Relaxed structures: Fm-3m Cu(100) on I-42m Zr3GeO8(001)

4 cells of Cu(100) on 1 of Zr3GeO8(001), with [01-1] along [100]; the film is strained by −0.8% and −0.8% in the plane and +1.1% along its normal. The learned potential PET-MAD placed the film on the substrate, for up to three pairs of terminations. DFT then relaxed up to 6 Å on each side of the interface, with the rest of the substrate held and the rest of the film rigid, and the same atoms of each slab alone.

The interface (Cu28Ge4O32Zr12), relaxed in r2SCAN+rVV10:
76
Lattice="5.0088 0 0 0 5.0088 0 0 0 46.08" pbc="T T F"
O 1.163 1.177 6.641
O 3.839 3.853 6.642
Zr 2.498 0.009 7.599
Zr 5.004 2.514 7.6
O 3.505 1.508 8.491
O 1.502 3.511 8.49
O 1.074 1.077 9.317
O 3.936 3.934 9.317
Ge 0 0 10.228
Zr 2.503 2.506 10.204
O 3.93 1.078 11.14
O 1.079 3.932 11.14
O 1.519 1.519 11.883
O 3.49 3.49 11.883
Zr 2.504 0 12.835
Zr 0 2.504 12.835
O 4.023 0.986 13.787
O 0.986 4.023 13.787
O 1.435 1.435 14.511
O 3.573 3.573 14.511
Zr 0 0 15.448
Ge 2.504 2.504 15.448
O 3.573 1.435 16.385
O 1.435 3.573 16.385
O 0.986 0.986 17.11
O 4.023 4.023 17.11
Zr 2.504 0 18.062
Zr 0 2.504 18.062
O 3.49 1.519 19.014
O 1.519 3.49 19.014
O 1.069 1.069 19.739
O 3.94 3.94 19.739
Ge 0 0 20.676
Zr 2.504 2.504 20.676
O 3.939 1.07 21.595
O 1.07 3.939 21.596
O 1.526 1.522 22.366
O 3.486 3.481 22.365
Zr 5.004 2.496 23.297
Zr 2.505 5.007 23.297
O 4.047 0.955 24.201
O 1.001 4.001 24.207
O 1.438 1.38 25.076
O 3.622 3.564 25.077
Zr 0.021 4.98 25.897
Ge 2.527 2.474 25.981
O 3.656 1.343 26.741
O 1.397 3.603 26.74
Cu 3.823 1.163 28.748
Cu 1.251 3.734 28.751
Cu 1.286 1.2 28.87
Cu 3.786 3.7 28.871
Cu 0.032 2.449 30.587
Cu 2.537 2.449 30.567
Cu 0.032 4.954 30.578
Cu 2.537 4.954 30.587
Cu 1.285 1.196 32.393
Cu 3.788 1.197 32.376
Cu 1.285 3.7 32.376
Cu 3.789 3.701 32.393
Cu 0.032 2.449 34.176
Cu 2.537 2.449 34.176
Cu 0.032 4.953 34.176
Cu 2.537 4.953 34.176
Cu 1.285 1.197 35.949
Cu 3.79 1.197 35.949
Cu 1.285 3.702 35.949
Cu 3.79 3.702 35.949
Cu 0.032 2.447 37.744
Cu 2.536 2.447 37.744
Cu 0.032 4.952 37.744
Cu 2.536 4.952 37.744
Cu 1.285 1.195 39.481
Cu 3.789 1.195 39.481
Cu 1.285 3.7 39.481
Cu 3.789 3.7 39.481

The strained slab of Fm-3m Cu(100) alone (Cu28), relaxed in r2SCAN+rVV10:
28
Lattice="5.0088 0 0 0 5.0088 0 0 0 24" pbc="T T F"
Cu 1.284 1.182 6.695
Cu 3.788 1.188 6.695
Cu 1.293 3.687 6.693
Cu 3.794 3.691 6.697
Cu 0.035 2.437 8.436
Cu 2.539 2.438 8.438
Cu 0.038 4.94 8.434
Cu 2.541 4.943 8.437
Cu 1.288 1.185 10.23
Cu 3.791 1.186 10.23
Cu 1.288 3.69 10.23
Cu 3.793 3.69 10.23
Cu 0.037 2.437 12.002
Cu 2.541 2.437 12.002
Cu 0.037 4.941 12.002
Cu 2.541 4.941 12.002
Cu 1.29 1.186 13.775
Cu 3.794 1.186 13.775
Cu 1.29 3.69 13.775
Cu 3.794 3.69 13.775
Cu 0.036 2.436 15.569
Cu 2.541 2.436 15.569
Cu 0.036 4.94 15.569
Cu 2.541 4.94 15.569
Cu 1.289 1.184 17.307
Cu 3.794 1.184 17.307
Cu 1.289 3.688 17.307
Cu 3.794 3.688 17.307

The interface (Cu28Ge4O32Zr12), relaxed in r2SCAN+rVV10:
76
Lattice="5.0088 0 0 0 5.0088 0 0 0 46.08" pbc="T T F"
O 1.334 1.342 6.664
O 3.663 3.671 6.663
Ge 2.499 2.505 7.369
Zr 5.003 0.002 7.599
O 3.58 1.425 8.33
O 1.418 3.585 8.332
O 0.961 0.966 9.266
O 4.038 4.044 9.264
Zr 2.501 0.003 10.156
Zr 5.007 2.507 10.155
O 3.478 1.532 11.086
O 1.53 3.48 11.084
O 1.069 1.069 11.848
O 3.94 3.94 11.848
Ge 0 0 12.785
Zr 2.504 2.504 12.785
O 3.94 1.069 13.722
O 1.069 3.94 13.722
O 1.519 1.519 14.447
O 3.49 3.49 14.447
Zr 2.504 0 15.398
Zr 0 2.504 15.398
O 4.023 0.986 16.35
O 0.986 4.023 16.35
O 1.435 1.435 17.075
O 3.573 3.573 17.075
Zr 0 0 18.012
Ge 2.504 2.504 18.012
O 3.573 1.435 18.949
O 1.435 3.573 18.949
O 0.986 0.986 19.674
O 4.023 4.023 19.674
Zr 2.504 0 20.626
Zr 0 2.504 20.626
O 3.489 1.52 21.57
O 1.52 3.489 21.57
O 1.077 1.077 22.317
O 3.931 3.932 22.318
Ge 0 0 23.228
Zr 2.505 2.505 23.251
O 3.938 1.072 24.143
O 1.071 3.938 24.143
O 1.527 1.527 24.968
O 3.482 3.482 24.971
Zr 2.505 0.002 25.854
Zr 0.001 2.505 25.854
O 3.941 1.068 26.75
O 1.067 3.941 26.75
Cu 3.642 1.182 28.709
Cu 1.183 3.642 28.709
Cu 1.161 1.16 28.823
Cu 3.677 3.676 28.833
Cu 2.416 2.416 30.541
Cu 4.924 2.417 30.538
Cu 2.418 4.924 30.538
Cu 4.923 4.922 30.553
Cu 3.67 1.167 32.338
Cu 1.168 3.67 32.338
Cu 1.167 1.166 32.358
Cu 3.669 3.668 32.356
Cu 2.418 2.418 34.14
Cu 4.923 2.418 34.14
Cu 2.418 4.922 34.14
Cu 4.923 4.922 34.14
Cu 1.167 1.166 35.913
Cu 3.671 1.166 35.913
Cu 1.167 3.671 35.913
Cu 3.671 3.671 35.913
Cu 2.418 2.416 37.707
Cu 4.922 2.416 37.707
Cu 2.418 4.921 37.707
Cu 4.922 4.921 37.707
Cu 1.167 1.164 39.444
Cu 3.671 1.164 39.444
Cu 1.167 3.669 39.444
Cu 3.671 3.669 39.444
